Relaxed structures: I-42d CdSnP2(110) on Pn-3m Cu2O(110)

1 cell of CdSnP2(110) on 2 of Cu2O(110), with [1-1-1] along [1-11]; the film is strained by +3.7% and +1.4% in the plane and −2.0% along its normal. The learned potential PET-MAD placed the film on the substrate, for up to three pairs of terminations. DFT then relaxed up to 6 Å on each side of the interface, with the rest of the substrate held and the rest of the film rigid, and the same atoms of each slab alone.

The interface (11 Cd, 64 Cu, 32 O, 22 P and 11 Sn atoms), relaxed in r2SCAN+rVV10:
140
Lattice="4.2398 5.996 0 -4.2398 5.996 0 0 0 60.48" pbc="T T F"
Cu 1.817 3.002 7.883
Cu 1.818 8.998 7.883
O 0.049 3.002 8.536
O 0.049 8.998 8.536
O -1.995 6.001 8.566
O 2.245 6.001 8.566
Cu -0.877 1.411 8.694
Cu -0.875 4.595 8.699
Cu -0.877 7.407 8.694
Cu -0.875 10.591 8.699
Cu -3.097 6.001 10.013
Cu 1.143 6.001 10.013
Cu 0.923 2.997 10.199
Cu 0.923 8.993 10.199
O -4.189 6.001 11.513
O 0.05 6.001 11.513
Cu -1 1.518 11.556
O -2.087 3.004 11.579
Cu -0.996 4.486 11.55
Cu -1 7.514 11.556
O -2.087 9 11.579
Cu -0.996 10.482 11.55
Cu 1.06 2.998 13.035
Cu -3.18 5.996 13.035
Cu 1.06 5.996 13.035
Cu 1.06 8.994 13.035
Cu -1.06 1.499 14.533
O 0 2.998 14.533
Cu -1.06 4.497 14.533
Cu 3.18 4.497 14.533
O -2.12 5.996 14.533
O 2.12 5.996 14.533
Cu -1.06 7.495 14.533
O 0 8.994 14.533
Cu 1.06 2.998 16.032
Cu -3.18 5.996 16.032
Cu 1.06 5.996 16.032
Cu 1.06 8.994 16.032
O 0 0 17.531
Cu -1.06 1.499 17.531
O -2.12 2.998 17.531
O 2.12 2.998 17.531
Cu -1.06 4.497 17.531
Cu 3.18 4.497 17.531
O 0 5.996 17.531
Cu -1.06 7.495 17.531
Cu 1.06 2.998 19.03
Cu -3.18 5.996 19.03
Cu 1.06 5.996 19.03
Cu 1.06 8.994 19.03
Cu -1.06 1.499 20.529
O 0 2.998 20.529
Cu -1.06 4.497 20.529
Cu 3.18 4.497 20.529
O -2.12 5.996 20.529
O 2.12 5.996 20.529
Cu -1.06 7.495 20.529
O 0 8.994 20.529
Cu 1.06 2.998 22.028
Cu -3.18 5.996 22.028
Cu 1.06 5.996 22.028
Cu 1.06 8.994 22.028
O 0 0 23.527
Cu -1.06 1.499 23.527
O -2.12 2.998 23.527
O 2.12 2.998 23.527
Cu -1.06 4.497 23.527
Cu 3.18 4.497 23.527
O 0 5.996 23.527
Cu -1.06 7.495 23.527
Cu 1.06 2.998 25.026
Cu -3.18 5.996 25.026
Cu 1.06 5.996 25.026
Cu 1.06 8.994 25.026
Cu -1.034 1.489 26.478
O 0.021 2.988 26.542
O -2.064 5.995 26.478
O 2.156 5.979 26.484
Cu -1.008 7.498 26.49
Cu -1.028 10.475 26.52
Cu -1.038 4.48 26.563
O 0.054 8.995 26.559
Cu -3.289 6.022 27.839
Cu 0.977 6.032 27.887
Cu 0.859 2.969 28.182
Cu 0.859 8.95 28.221
O 4.001 6.025 29.229
O -0.162 6.04 29.308
Cu -1.223 4.382 29.416
Cu 2.988 4.38 29.35
Cu -1.274 7.525 29.427
Cu 2.883 7.496 29.447
O 1.805 2.923 29.734
O 1.733 8.9 29.84
Cu -3 5.931 30.419
Cu 1.277 5.803 30.524
Cd 0.46 3.365 31.733
Sn 0.664 9.486 31.741
P -1.634 5.015 31.862
P 2.607 4.84 31.976
P 0.478 7.881 33.735
P 0.412 1.893 33.844
Sn 2.568 6.432 33.9
Cd -1.669 6.469 33.936
Cd 0.448 9.415 35.847
Sn 0.454 3.437 35.868
P -1.643 4.896 35.941
P 2.544 4.898 35.895
P 0.482 1.921 37.906
Sn -1.676 6.442 37.934
Cd 2.569 6.447 37.927
P 0.41 7.904 37.963
Cd 0.449 3.45 39.984
P -1.709 4.907 39.95
P 2.602 4.919 40.006
Sn 0.446 9.44 39.978
Cd -1.671 6.447 42.022
Sn 2.564 6.442 42.029
P 0.482 7.917 42.001
P 0.41 1.908 42.058
P 2.531 4.907 44.045
Sn 0.446 3.444 44.073
P -1.637 4.919 44.101
Cd 0.449 9.446 44.079
P 0.482 1.921 46.096
Sn -1.676 6.442 46.124
Cd 2.569 6.447 46.117
P 0.41 7.904 46.153
Cd 0.456 3.472 48.138
P -1.71 4.935 48.173
P 2.606 4.945 48.195
Sn 0.44 9.449 48.153
Sn 2.584 6.488 50.235
P 0.475 7.921 50.181
P 0.466 1.906 50.252
Cd -1.639 6.412 50.34
Sn 0.354 3.867 51.794
Cd 0.548 9.865 51.842
P 2.508 5.061 52.322
P -1.585 5.069 52.58

The strained slab of I-42d CdSnP2(110) alone (11 Cd, 22 P and 11 Sn atoms), relaxed in r2SCAN+rVV10:
44
Lattice="4.2398 5.996 0 -4.2398 5.996 0 0 0 34.56" pbc="T T F"
P -1.683 5.083 6.716
P 2.695 5.069 7
Cd 0.415 3.885 7.479
Sn 0.617 9.889 7.538
Cd -1.662 6.406 8.964
P 0.483 7.9 9.047
P 0.474 1.943 9.137
Sn 2.612 6.494 9.071
P -1.592 4.947 11.145
P 2.577 4.961 11.102
Sn 0.501 3.468 11.158
Cd 0.477 9.468 11.159
P 0.52 1.935 13.159
Sn -1.638 6.456 13.187
Cd 2.607 6.46 13.18
P 0.448 7.918 13.216
Cd 0.486 3.463 15.237
P -1.671 4.921 15.203
Sn 0.483 9.454 15.231
P 2.64 4.932 15.259
P 0.448 1.922 17.311
Cd -1.633 6.46 17.275
Sn 2.602 6.456 17.282
P 0.52 7.931 17.254
Sn 0.483 3.458 19.326
P 2.569 4.921 19.298
Cd 0.486 9.459 19.332
P -1.6 4.932 19.354
P 0.52 1.935 21.349
Sn -1.638 6.456 21.377
Cd 2.607 6.46 21.37
P 0.448 7.918 21.406
Cd 0.494 3.486 23.391
P -1.672 4.949 23.426
P 2.644 4.959 23.448
Sn 0.478 9.463 23.406
P 0.513 7.935 25.434
P 0.503 1.92 25.505
Sn 2.622 6.502 25.488
Cd -1.601 6.426 25.593
Sn 0.391 3.881 27.047
Cd 0.586 9.879 27.095
P 2.546 5.075 27.575
P -1.547 5.083 27.833
